Relaxed structures from a DFT study of interstitial H in amorphous In-Ga oxide (In:Ga = 1:1)

They can include metastable forms and reference structures, such as a clean host or a free molecule. Learned potentials proposed many of the starting structures, and made any amorphous part.

A periodic cell (Ga36HIn36O108, charge +1), relaxed in r2SCAN:
181
Lattice="13.2311 0 0 0 13.2311 0 0 0 13.2311" pbc="T T T"
In 3.041 0.706 0.061
Ga 0.843 3.415 0.068
O 8.342 9.647 0.082
O 6.739 3.901 0.174
O 6.82 6.77 0.232
In 11.246 1.083 0.323
O 9.128 5.09 0.319
In 4.844 10.576 0.453
O 4.295 8.546 0.81
In 10.957 4.295 0.908
O 12.503 5.576 0.899
O 1.844 4.607 1.006
O 12.749 2.572 1.059
O 9.321 11.864 1.115
Ga 0.244 9.142 1.198
O 4.616 5.662 1.271
O 1.797 7.601 1.287
Ga 7.649 5.18 1.394
O 6.305 11.613 1.445
In 5.993 2.507 1.608
O 11.845 10.113 1.63
O 12.258 13.054 1.561
O 1.981 0.717 1.857
O 9.789 1.375 1.934
Ga 3.373 4.586 2.048
In 5.604 7.391 2.013
In 7.933 10.396 2.025
O 1.541 10.001 2.232
O 4.059 2.914 2.303
Ga 2.981 8.823 2.276
In 0.719 6.019 2.365
O 4.221 0.046 2.554
Ga 9.366 12.92 2.615
O 4.016 10.419 2.652
In 2.445 11.905 2.686
In 0.122 1.162 2.792
O 7.197 3.884 2.755
O 7.24 6.378 2.807
O 12.899 7.967 2.752
Ga 11.07 8.747 2.792
Ga 12.1 11.574 2.764
O 10.359 4.105 2.898
Ga 5.966 12.722 2.911
O 9.351 9.345 3.029
O 6.686 1.226 3.131
O 6.637 8.987 3.2
Ga 3.281 1.534 3.28
O 10.32 7.007 3.326
Ga 10.304 2.369 3.422
O 2.456 5.307 3.466
O 7.903 12.121 3.514
O 4.014 7.84 3.596
O 0.445 12.217 3.581
O 10.668 12.303 3.78
O 1.622 2.18 3.982
O 12.809 5.367 4.019
Ga 10.978 5.473 4.027
In 8.447 7.746 4.056
O 11.881 1.802 4.222
Ga 6.673 5.011 4.163
O 11.86 9.909 4.194
Ga 0.086 8.661 4.45
In 5.097 9.814 4.369
O 5.511 11.952 4.637
O 9.229 1.569 4.696
O 4.872 5.066 4.683
Ga 3.407 6.351 4.667
Ga 7.389 1.809 4.79
O 2.665 12.383 4.812
O 1.53 7.224 4.93
O 4.224 1.574 4.988
O 1.238 9.836 5.228
O 7.713 6.12 5.272
Ga 1.042 11.659 5.405
In 10.916 0.297 5.505
O 6.888 3.473 5.51
Ga 4.209 13.008 5.549
Ga 0.162 6.059 5.629
In 7.486 11.943 5.598
Ga 1.427 2.745 5.678
O 10.559 4.851 5.707
O 12.3 7.712 5.754
O 9.329 8.688 5.828
In 10.799 10.223 5.901
In 4.723 3.393 6.012
O 3.999 9.717 6.127
O 12.614 12.317 6.066
O 6.94 0.645 6.167
O 6.835 10.053 6.241
O 0.176 3.995 6.292
In 8.586 4.747 6.501
O 3.572 6.79 6.523
In 2.325 8.537 6.489
O 9.506 11.917 6.45
O 2.732 3.581 6.719
In 11.482 3.319 6.886
O 1.437 1.35 6.966
Ga 8.102 8.894 7.123
O 11.712 1.274 7.262
O 9.439 3.025 7.31
Ga 0.061 0.194 7.429
O 0.412 6.411 7.445
O 1.509 11.611 7.382
O 4.475 12.827 7.356
Ga 12.591 8.022 7.598
O 11.956 9.912 7.628
In 5.284 9.39 7.655
O 6.76 7.969 7.939
O 4.68 2.479 8.015
O 1.059 8.908 8.136
In 6.089 0.772 8.165
Ga 2.806 2.075 8.172
O 8.748 5.849 8.25
In 0.932 4.61 8.275
Ga 3.93 6.324 8.288
Ga 9.015 11.727 8.313
O 5.499 5.318 8.456
O 8.868 9.835 8.504
Ga 0.249 10.77 8.607
O 7.295 12.245 8.555
In 3.12 12.014 8.722
O 12.043 4.27 8.791
O 7.087 2.534 8.905
O 11.305 7.628 8.869
O 3.877 8.125 8.916
Ga 8.913 2.578 8.975
O 13.094 12.601 9.076
O 2.638 5.405 9.184
In 10.51 5.775 9.3
O 10.488 11.676 9.319
O 2.631 0.676 9.44
O 1.666 2.962 9.45
Ga 5.75 3.729 9.386
In 7.146 6.509 9.408
O 4.865 10.565 9.351
O 9.458 0.944 9.623
In 10.695 9.55 9.553
In 11.416 0.114 10.052
In 1.708 8.648 10.107
O 1.981 10.874 10.085
O 9.648 3.768 10.171
O 12.834 9.698 10.193
O 5.55 0.3 10.303
In 6.387 11.634 10.435
Ga 4.726 8.985 10.562
Ga 1.314 1.324 10.676
O 12.672 1.645 10.736
O 6.952 4.821 10.748
O 8.796 7.486 10.779
O 5.939 7.581 10.813
O 4.771 3.158 10.854
In 11.773 3.546 10.875
In 2.664 4.165 10.949
Ga 8.763 0.479 11.299
O 11.142 5.63 11.278
H 9.393 6.961 11.345
O 1.287 7.075 11.348
Ga 5.722 1.664 11.537
O 8.127 12.001 11.501
O 3.208 8.979 11.57
O 0.384 4.349 11.733
O 10.603 10.183 11.667
O 7.617 1.815 11.796
O 3.721 5.674 11.829
O 5.847 10.068 11.808
Ga 1.883 11.408 11.905
O 1.488 13.202 11.934
In 8.5 3.786 11.974
Ga 12.352 9.794 12.017
O 10.43 13.196 12.006
O 2.126 2.441 12.224
In 12.796 6.396 12.222
In 7.37 8.329 12.167
In 5.623 5.365 12.382
O 10.554 2.895 12.603
Ga 9.351 11.116 12.659
In 2.889 7.274 12.786
O 0.629 10.445 12.821
O 12.449 8.273 13.055
O 3.298 11.776 13.102
O 5.044 1.368 13.215

A periodic cell (Ga36HIn36O108, charge +1), relaxed in HSE06:
181
Lattice="13.2311 0 0 0 13.2311 0 0 0 13.2311" pbc="T T T"
In 3.036 0.711 0.055
Ga 0.847 3.425 0.063
O 8.302 9.628 0.075
O 6.722 3.883 0.176
O 6.786 6.757 0.23
In 11.256 1.109 0.33
O 9.094 5.083 0.323
In 4.832 10.575 0.444
O 4.295 8.543 0.804
In 10.936 4.344 0.9
O 12.501 5.587 0.896
O 12.778 2.551 1.046
O 1.829 4.589 1.046
O 9.307 11.827 1.103
Ga 0.236 9.146 1.203
O 4.647 5.621 1.313
O 1.8 7.588 1.275
Ga 7.612 5.177 1.392
O 6.29 11.583 1.46
In 5.976 2.507 1.622
O 12.261 13.063 1.551
O 11.851 10.107 1.655
O 1.998 0.699 1.855
O 9.782 1.352 1.92
In 5.585 7.379 2.02
In 7.92 10.375 2.025
Ga 3.367 4.582 2.066
O 1.556 10.002 2.193
O 4.054 2.908 2.322
Ga 2.977 8.813 2.26
In 0.719 6.019 2.369
O 4.22 0.031 2.577
O 4.004 10.411 2.647
Ga 9.37 12.895 2.589
O 7.178 3.886 2.749
Ga 12.111 11.588 2.747
In 2.449 11.896 2.697
In 0.14 1.163 2.764
O 7.226 6.376 2.807
O 12.911 7.973 2.763
Ga 11.071 8.745 2.811
O 10.389 4.09 2.886
Ga 5.966 12.714 2.911
O 9.333 9.296 2.988
O 6.686 1.218 3.127
O 6.622 8.977 3.204
Ga 3.284 1.521 3.288
O 10.335 6.995 3.345
Ga 10.308 2.35 3.397
O 2.456 5.323 3.474
O 7.909 12.109 3.503
O 4.003 7.833 3.583
O 0.457 12.203 3.569
O 10.672 12.296 3.757
O 1.625 2.155 3.993
O 12.818 5.38 4.032
Ga 10.989 5.454 4.03
In 8.45 7.717 4.04
O 11.885 1.771 4.166
Ga 6.668 4.995 4.168
O 11.835 9.887 4.22
In 5.085 9.812 4.345
Ga 0.075 8.656 4.469
O 5.521 11.935 4.636
O 9.24 1.573 4.687
O 4.875 5.062 4.706
Ga 3.411 6.352 4.677
Ga 7.4 1.795 4.79
O 2.674 12.365 4.818
O 4.232 1.556 4.99
O 1.525 7.23 4.954
O 1.234 9.834 5.226
O 7.73 6.093 5.257
Ga 1.05 11.657 5.409
In 10.939 0.289 5.462
O 6.884 3.454 5.504
Ga 4.219 12.994 5.548
Ga 0.165 6.067 5.643
In 7.5 11.937 5.579
Ga 1.425 2.737 5.682
O 10.563 4.837 5.706
O 12.302 7.712 5.778
O 9.297 8.678 5.812
In 10.773 10.18 5.916
In 4.728 3.369 5.998
O 4.026 9.673 6.108
O 12.645 12.345 6.057
O 6.954 0.625 6.164
O 0.182 3.984 6.313
O 6.847 10.084 6.279
O 9.517 11.9 6.435
In 8.602 4.764 6.511
O 3.552 6.787 6.529
In 2.328 8.548 6.487
O 2.749 3.555 6.707
In 11.478 3.339 6.909
O 1.434 1.352 6.973
Ga 8.098 8.906 7.126
O 11.699 1.296 7.2
O 9.441 3.062 7.34
Ga 0.035 0.234 7.417
O 1.529 11.573 7.387
O 4.476 12.83 7.36
O 0.384 6.391 7.461
Ga 12.595 8.016 7.617
O 11.959 9.916 7.621
In 5.291 9.391 7.652
O 6.769 7.979 7.949
O 4.694 2.477 8.006
O 1.061 8.893 8.136
In 6.098 0.768 8.165
Ga 2.814 2.084 8.162
In 0.923 4.613 8.293
O 8.75 5.846 8.273
Ga 3.925 6.333 8.291
Ga 9.025 11.732 8.298
O 5.492 5.328 8.482
O 8.908 9.843 8.479
Ga 0.24 10.786 8.579
O 7.321 12.269 8.587
In 3.11 12.032 8.718
O 12.033 4.282 8.807
O 7.089 2.529 8.914
O 11.299 7.647 8.883
O 3.889 8.136 8.9
Ga 8.912 2.593 8.996
O 13.075 12.613 9.042
O 2.637 5.407 9.188
In 10.51 5.793 9.316
O 4.887 10.57 9.338
O 10.485 11.695 9.324
O 2.626 0.689 9.429
O 1.682 2.978 9.443
Ga 5.752 3.727 9.382
In 7.137 6.51 9.414
In 10.712 9.579 9.546
O 9.479 0.968 9.637
In 11.422 0.121 10.065
In 1.698 8.687 10.108
O 1.998 10.895 10.094
O 9.643 3.777 10.2
O 12.836 9.731 10.182
O 5.561 0.305 10.309
In 6.391 11.647 10.442
Ga 4.73 9.005 10.544
Ga 1.32 1.349 10.67
O 12.679 1.668 10.694
O 4.776 3.159 10.85
O 6.937 4.83 10.765
O 8.764 7.467 10.804
O 5.936 7.603 10.799
In 11.77 3.56 10.889
In 2.683 4.163 10.94
Ga 8.78 0.483 11.303
O 11.155 5.647 11.277
O 1.269 7.115 11.338
H 9.369 6.949 11.358
Ga 5.727 1.667 11.544
O 3.213 8.975 11.547
O 8.137 12.009 11.505
O 0.379 4.362 11.738
O 10.601 10.182 11.664
O 7.624 1.815 11.797
O 5.835 10.088 11.803
O 3.696 5.653 11.893
Ga 1.878 11.433 11.906
O 1.502 13.228 11.926
O 10.454 0.015 12.005
In 8.482 3.787 11.98
Ga 12.352 9.806 12.011
O 2.129 2.459 12.214
In 12.801 6.406 12.224
In 7.342 8.306 12.172
In 5.605 5.342 12.396
O 10.575 2.928 12.625
Ga 9.32 11.076 12.655
In 2.869 7.299 12.76
O 0.617 10.471 12.806
O 12.464 8.288 13.047
O 3.307 11.786 13.085
O 5.03 1.379 13.216

A periodic cell (Ga36HIn36O108, charge +1), relaxed in r2SCAN:
181
Lattice="13.2311 0 0 0 13.2311 0 0 0 13.2311" pbc="T T T"
O 8.207 9.645 0.011
In 3.067 0.75 0.123
Ga 0.86 3.424 0.071
O 6.69 3.897 0.174
O 6.867 6.712 0.244
O 3.174 11.789 0.155
In 11.256 1.063 0.308
O 9.117 5.039 0.335
In 4.847 10.631 0.485
In 10.979 4.282 0.86
O 12.517 5.58 0.921
O 4.336 8.605 0.876
O 12.76 2.575 1.041
O 1.86 4.643 0.984
O 9.314 11.803 1.106
O 4.485 5.819 1.174
Ga 0.283 9.145 1.179
O 1.819 7.608 1.286
Ga 7.635 5.155 1.395
O 6.313 11.65 1.468
O 12.275 13.041 1.54
In 6.002 2.475 1.615
O 11.858 10.069 1.602
O 1.983 0.78 1.891
O 9.783 1.328 1.916
Ga 3.381 4.619 2.034
In 5.64 7.438 2.027
In 7.907 10.373 2.008
O 1.554 9.998 2.238
O 4.07 2.952 2.285
Ga 3.003 8.852 2.332
In 0.732 6.028 2.385
O 4.231 0.104 2.551
In 2.46 11.925 2.635
Ga 9.365 12.877 2.605
O 12.914 7.955 2.738
O 4.027 10.443 2.723
Ga 12.107 11.552 2.724
In 0.119 1.163 2.792
O 7.172 3.878 2.758
O 7.215 6.361 2.809
Ga 11.079 8.706 2.764
O 10.38 4.073 2.857
O 9.342 9.259 2.907
Ga 5.96 12.736 2.937
O 6.706 1.225 3.149
O 6.647 8.996 3.223
Ga 3.27 1.579 3.293
O 10.343 6.967 3.322
Ga 10.297 2.344 3.392
O 2.48 5.319 3.464
O 7.91 12.092 3.527
O 4.031 7.841 3.625
O 0.446 12.199 3.553
O 10.679 12.266 3.765
O 1.612 2.22 3.996
O 12.828 5.344 4.021
Ga 10.996 5.422 4.008
In 8.463 7.711 4.026
O 11.874 1.77 4.185
Ga 6.672 5 4.184
O 11.828 9.862 4.178
In 5.12 9.834 4.423
Ga 0.053 8.627 4.463
O 9.233 1.557 4.683
O 4.872 5.083 4.711
Ga 3.405 6.364 4.694
O 5.5 11.992 4.657
Ga 7.401 1.819 4.807
O 2.65 12.403 4.796
O 1.519 7.213 4.927
O 4.211 1.603 4.996
O 1.193 9.824 5.229
O 7.741 6.103 5.258
Ga 1.043 11.651 5.373
In 10.922 0.292 5.485
O 6.883 3.477 5.519
Ga 0.165 6.027 5.645
In 7.479 11.965 5.61
Ga 4.181 13.033 5.556
Ga 1.424 2.765 5.695
O 10.563 4.801 5.679
O 12.286 7.665 5.776
O 9.27 8.709 5.771
In 10.753 10.211 5.867
In 4.716 3.41 6.034
O 3.951 9.713 6.138
O 12.627 12.301 6.066
O 6.944 0.664 6.182
O 6.767 10.081 6.213
O 0.162 3.998 6.306
O 9.51 11.927 6.446
In 8.616 4.742 6.505
In 2.274 8.534 6.499
O 3.527 6.787 6.571
O 2.725 3.595 6.755
O 1.448 1.347 6.961
In 11.465 3.342 6.956
Ga 8.032 8.908 7.061
O 11.72 1.276 7.23
O 9.422 2.983 7.299
Ga 0.058 0.213 7.412
O 1.505 11.557 7.399
O 4.433 12.87 7.366
O 0.46 6.404 7.453
Ga 12.564 7.949 7.635
O 11.866 9.848 7.604
In 5.217 9.368 7.676
O 6.69 7.944 7.825
O 4.687 2.495 8.028
O 1.013 8.922 8.144
In 6.083 0.783 8.167
Ga 2.82 2.05 8.168
In 0.875 4.58 8.316
O 8.686 5.789 8.258
Ga 9.015 11.713 8.308
Ga 3.844 6.345 8.352
O 8.834 9.831 8.429
O 5.409 5.347 8.528
Ga 0.098 10.751 8.47
O 7.303 12.264 8.552
In 3.105 11.993 8.74
O 12.058 4.232 8.828
O 7.094 2.532 8.931
Ga 8.921 2.596 8.982
O 11.34 7.585 8.966
O 3.842 8.137 8.988
O 13.066 12.572 9.032
O 2.513 5.478 9.302
O 4.852 10.562 9.331
O 2.617 0.658 9.439
Ga 5.792 3.757 9.401
In 7.101 6.593 9.369
O 10.458 11.614 9.365
O 1.709 2.947 9.461
O 9.493 0.964 9.638
In 10.583 9.455 9.588
In 10.208 5.971 9.654
In 11.418 0.072 10.055
In 1.734 8.84 10.122
O 9.626 3.788 10.191
O 12.855 9.786 10.173
O 5.541 0.32 10.29
O 2.159 10.927 10.279
H 1.664 6.369 10.411
In 6.362 11.648 10.422
O 8.833 7.476 10.483
Ga 1.325 1.31 10.679
O 12.689 1.611 10.738
O 6.97 4.84 10.728
Ga 4.729 9.018 10.677
In 11.782 3.525 10.835
O 4.809 3.156 10.868
O 5.994 7.65 10.9
In 2.762 4.051 10.962
O 1.22 7.009 11.034
Ga 8.784 0.463 11.296
O 11.176 5.512 11.418
Ga 5.749 1.649 11.54
O 8.122 11.996 11.478
O 0.439 4.351 11.72
O 3.735 5.675 11.749
O 3.177 8.816 11.655
O 10.564 10.072 11.702
O 7.633 1.793 11.815
O 5.653 10.255 11.816
O 1.533 0.025 11.99
In 8.498 3.758 11.989
Ga 12.354 9.829 11.988
Ga 1.878 11.469 12.039
O 10.442 13.145 12.005
In 7.731 8.058 12.115
In 12.837 6.34 12.235
O 2.162 2.449 12.262
In 5.654 5.381 12.321
O 10.558 2.849 12.585
Ga 9.306 11.078 12.639
O 12.644 8.261 12.938
O 0.556 10.541 12.868
In 3.093 7.176 12.966
O 5.073 1.346 13.217

A periodic cell (Ga36HIn36O108, charge +1), relaxed in HSE06:
181
Lattice="13.2311 0 0 0 13.2311 0 0 0 13.2311" pbc="T T T"
In 3.062 0.753 0.111
Ga 0.862 3.429 0.068
O 6.673 3.871 0.181
O 6.821 6.677 0.247
O 3.171 11.796 0.161
In 11.267 1.093 0.301
O 9.09 5.027 0.339
In 4.833 10.641 0.497
In 10.967 4.323 0.853
O 12.513 5.598 0.911
O 4.351 8.613 0.893
O 12.777 2.566 1.033
O 1.837 4.62 1.033
O 9.3 11.768 1.087
O 4.466 5.818 1.203
Ga 0.279 9.151 1.183
O 1.831 7.596 1.29
Ga 7.604 5.149 1.393
O 6.305 11.621 1.49
O 12.289 13.058 1.513
In 5.987 2.468 1.631
O 11.867 10.068 1.625
O 2.004 0.773 1.886
O 9.779 1.309 1.893
In 7.901 10.354 2.005
Ga 3.365 4.618 2.062
In 5.62 7.424 2.056
O 1.572 10.003 2.198
O 4.072 2.958 2.31
Ga 2.999 8.849 2.337
In 0.726 6.032 2.387
O 4.236 0.093 2.57
In 2.467 11.923 2.637
Ga 9.368 12.856 2.57
O 12.924 7.965 2.749
O 4.017 10.438 2.738
Ga 12.125 11.578 2.688
In 0.138 1.169 2.76
O 7.148 3.881 2.752
O 10.406 4.059 2.846
O 7.202 6.356 2.811
Ga 11.08 8.709 2.784
O 9.323 9.205 2.859
Ga 5.964 12.731 2.941
O 6.71 1.217 3.148
O 6.636 8.987 3.233
Ga 3.277 1.568 3.297
O 10.354 6.959 3.343
Ga 10.303 2.324 3.364
O 2.472 5.336 3.484
O 7.924 12.081 3.514
O 0.46 12.191 3.53
O 4.02 7.836 3.628
O 10.692 12.266 3.722
O 1.62 2.196 4
Ga 11.002 5.406 4.01
O 12.83 5.365 4.028
In 8.465 7.684 4.012
O 11.88 1.74 4.13
Ga 6.668 4.98 4.195
O 11.795 9.835 4.21
In 5.12 9.836 4.416
Ga 0.036 8.62 4.486
O 9.248 1.557 4.669
O 4.873 5.081 4.735
Ga 3.403 6.366 4.713
O 5.512 11.982 4.658
Ga 7.417 1.806 4.809
O 2.659 12.391 4.799
O 4.217 1.586 4.998
O 1.506 7.218 4.961
O 7.756 6.075 5.244
O 1.192 9.824 5.212
In 10.947 0.271 5.433
Ga 1.054 11.649 5.365
O 6.875 3.456 5.512
In 7.495 11.956 5.588
Ga 4.19 13.02 5.558
Ga 1.427 2.755 5.692
O 10.574 4.796 5.681
Ga 0.157 6.029 5.661
O 12.283 7.668 5.809
O 9.23 8.689 5.761
In 10.727 10.146 5.894
In 4.721 3.386 6.02
O 3.975 9.679 6.129
O 12.67 12.328 6.052
O 6.967 0.642 6.181
O 6.775 10.104 6.242
O 0.17 3.984 6.301
O 9.52 11.899 6.422
In 8.64 4.775 6.523
In 2.273 8.556 6.493
O 3.506 6.793 6.582
O 2.74 3.567 6.744
O 1.444 1.351 6.968
In 11.464 3.348 6.962
Ga 8.023 8.918 7.073
O 11.697 1.286 7.16
O 9.424 3.028 7.323
Ga 0.029 0.255 7.394
O 1.543 11.498 7.411
O 4.439 12.875 7.37
O 0.405 6.361 7.475
O 11.88 9.861 7.604
Ga 12.567 7.93 7.667
In 5.215 9.372 7.682
O 6.69 7.964 7.851
O 4.701 2.492 8.017
O 1.01 8.89 8.139
In 6.097 0.782 8.164
Ga 2.835 2.047 8.16
In 0.881 4.554 8.313
O 8.67 5.806 8.277
Ga 9.018 11.719 8.286
Ga 3.829 6.357 8.36
O 8.884 9.836 8.405
Ga 0.117 10.764 8.45
O 5.392 5.361 8.565
O 7.323 12.283 8.581
In 3.106 11.999 8.743
O 12.097 4.156 8.828
O 7.094 2.535 8.935
Ga 8.919 2.625 8.999
O 11.304 7.618 8.977
O 3.83 8.153 8.984
O 13.054 12.591 8.994
O 2.505 5.474 9.299
O 4.872 10.568 9.327
O 2.617 0.657 9.425
Ga 5.786 3.753 9.401
In 7.07 6.594 9.385
O 10.454 11.66 9.352
O 1.74 2.947 9.461
In 10.643 9.529 9.558
O 9.516 1.006 9.654
In 10.16 6.024 9.698
In 11.43 0.095 10.059
In 1.752 8.843 10.105
O 9.619 3.818 10.211
O 12.866 9.823 10.16
O 5.557 0.335 10.293
O 2.193 10.916 10.292
H 1.623 6.378 10.366
In 6.362 11.669 10.433
O 8.765 7.415 10.533
Ga 1.337 1.326 10.67
O 12.704 1.627 10.724
O 6.949 4.836 10.745
Ga 4.721 9.051 10.684
In 11.786 3.544 10.834
O 4.806 3.16 10.871
O 5.98 7.691 10.9
In 2.754 4.061 10.959
O 1.162 7.026 10.956
Ga 8.801 0.468 11.293
O 11.207 5.536 11.391
Ga 5.755 1.659 11.549
O 8.135 12.001 11.475
O 0.446 4.364 11.73
O 3.172 8.782 11.652
O 10.572 10.082 11.684
O 7.642 1.794 11.815
O 3.714 5.656 11.798
O 5.605 10.312 11.82
O 1.569 0.033 11.967
In 8.488 3.758 11.992
Ga 12.363 9.837 11.977
Ga 1.88 11.475 12.041
O 10.465 13.195 11.996
In 7.687 8.021 12.141
In 12.854 6.354 12.229
O 2.163 2.461 12.259
In 5.63 5.328 12.33
O 10.583 2.888 12.594
Ga 9.278 11.037 12.626
O 12.668 8.276 12.928
O 0.54 10.572 12.861
In 3.132 7.187 12.997
O 5.061 1.353 13.22
O 8.174 9.622 13.229

A periodic cell (Ga36HIn36O108, charge +1), relaxed in r2SCAN:
181
Lattice="13.2311 0 0 0 13.2311 0 0 0 13.2311" pbc="T T T"
In 3.039 0.784 0.107
Ga 0.813 3.37 0.085
O 6.781 6.619 0.132
O 6.729 3.808 0.158
In 11.245 1.074 0.312
O 9.091 5.081 0.255
O 3.045 11.784 0.258
In 4.793 10.715 0.543
In 10.946 4.298 0.757
O 4.306 8.635 0.784
O 1.813 4.633 0.947
O 12.463 5.595 0.902
O 12.718 2.569 1.069
O 4.425 5.782 1.077
Ga 0.239 9.1 1.147
O 9.305 11.756 1.105
O 1.815 7.661 1.22
Ga 7.625 5.129 1.332
O 6.302 11.655 1.515
O 12.32 13.076 1.526
In 6.006 2.431 1.604
O 11.874 10.1 1.661
O 1.999 0.847 1.905
O 9.786 1.26 1.919
In 5.638 7.411 1.872
Ga 3.343 4.6 1.977
In 7.892 10.351 1.998
O 4.073 2.954 2.261
In 0.694 6.038 2.324
Ga 3 8.792 2.274
O 4.223 0.092 2.604
O 12.843 7.902 2.603
O 1.418 9.809 2.577
Ga 9.402 12.811 2.62
O 7.207 3.852 2.711
O 10.34 4.026 2.747
O 7.197 6.353 2.728
O 3.939 10.422 2.683
Ga 12.159 11.609 2.68
In 2.44 11.952 2.689
In 0.136 1.199 2.806
Ga 11.088 8.677 2.811
O 9.341 9.219 2.864
Ga 5.967 12.742 2.969
O 6.711 1.219 3.157
O 6.618 8.976 3.156
Ga 3.279 1.602 3.305
Ga 10.291 2.322 3.363
O 2.448 5.348 3.407
O 10.328 6.949 3.409
O 4.065 7.792 3.507
O 7.937 12.068 3.534
O 0.485 12.198 3.565
O 10.739 12.214 3.787
Ga 10.959 5.333 3.914
O 1.628 2.253 4.026
O 12.792 5.326 3.95
In 8.426 7.708 3.994
Ga 6.709 4.976 4.115
Ga 0.423 8.94 4.051
O 11.875 1.784 4.172
O 11.908 9.672 4.247
In 5.114 9.814 4.364
Ga 3.516 6.307 4.544
O 4.905 5.008 4.6
O 9.255 1.52 4.666
O 5.508 11.961 4.661
Ga 7.436 1.814 4.798
O 1.319 7.396 4.761
O 2.675 12.413 4.85
O 4.234 1.613 5.001
O 7.727 6.094 5.205
In 10.973 0.311 5.497
O 6.912 3.473 5.495
O 10.489 4.659 5.546
Ga 0.084 6.142 5.513
O 1.125 9.87 5.471
Ga 1.138 11.683 5.579
In 7.515 11.96 5.604
Ga 4.223 13.046 5.571
Ga 1.431 2.832 5.714
O 9.364 8.679 5.741
H 10.947 7.466 5.763
In 10.867 10.262 5.89
In 4.758 3.408 6.026
O 11.853 7.297 6.072
O 3.971 9.579 6.051
O 12.699 12.37 6.103
O 6.952 0.657 6.155
O 6.842 10.074 6.179
O 0.162 4.115 6.259
O 3.433 6.67 6.341
O 9.558 11.942 6.424
In 8.599 4.741 6.487
In 2.238 8.457 6.544
O 2.757 3.684 6.736
In 11.47 3.382 6.932
O 1.44 1.464 7.026
Ga 8.114 8.895 7.035
O 11.748 1.326 7.238
O 9.432 2.987 7.278
O 0.628 6.652 7.265
O 4.513 12.879 7.372
Ga 0.088 0.26 7.486
O 1.651 11.641 7.528
In 5.269 9.4 7.61
O 11.871 9.765 7.605
O 6.726 7.928 7.715
Ga 12.573 8.022 7.749
O 4.698 2.541 8.032
In 6.12 0.821 8.143
Ga 3.973 6.261 8.062
Ga 2.81 2.235 8.22
In 0.873 4.763 8.185
O 8.764 5.896 8.166
Ga 9.038 11.716 8.277
O 5.493 5.292 8.374
O 1.087 8.936 8.357
O 8.886 9.831 8.415
O 7.338 12.296 8.53
O 3.884 8.052 8.63
O 12.065 4.389 8.766
O 7.12 2.543 8.892
In 3.239 12.172 8.865
Ga 8.942 2.576 8.951
Ga 0.601 10.817 8.968
O 2.491 5.787 9.108
O 13.171 12.658 9.114
O 11.54 7.596 9.219
In 7.135 6.644 9.316
O 4.901 10.57 9.292
O 10.46 11.691 9.34
O 1.709 3.217 9.442
Ga 5.805 3.756 9.398
O 2.641 0.855 9.49
In 10.714 9.574 9.547
In 10.246 6.008 9.623
O 9.551 0.996 9.656
In 2.075 7.878 9.862
In 11.477 0.078 10.076
O 9.634 3.813 10.12
O 5.497 0.332 10.242
O 2.105 11.053 10.242
O 12.723 10.03 10.259
In 6.41 11.705 10.395
O 8.841 7.397 10.473
Ga 1.354 1.432 10.739
O 12.715 1.679 10.701
O 6.994 4.901 10.66
O 6.108 7.937 10.731
Ga 4.791 9.213 10.714
In 11.742 3.536 10.764
O 4.942 3.208 10.944
In 2.309 4.53 11.003
Ga 8.843 0.472 11.302
O 11.117 5.485 11.439
O 1.385 6.697 11.439
O 3.182 8.744 11.405
Ga 5.76 1.643 11.527
O 8.133 12.021 11.489
O 3.835 5.762 11.564
O 10.501 10.061 11.729
O 7.652 1.781 11.774
O 0.278 4.28 11.775
O 5.484 10.528 11.843
In 8.505 3.769 11.913
O 1.528 0.059 11.997
Ga 12.312 9.882 12.036
Ga 1.82 11.474 12.038
O 10.494 13.153 12.002
In 7.767 7.965 12.096
O 2.154 2.535 12.223
In 12.744 6.398 12.226
In 5.582 5.12 12.271
O 10.515 2.827 12.544
Ga 9.238 11.019 12.642
In 3.058 7.188 12.854
O 12.503 8.297 12.947
O 0.562 10.52 12.963
O 5.073 1.288 13.208
O 8.07 9.621 13.215
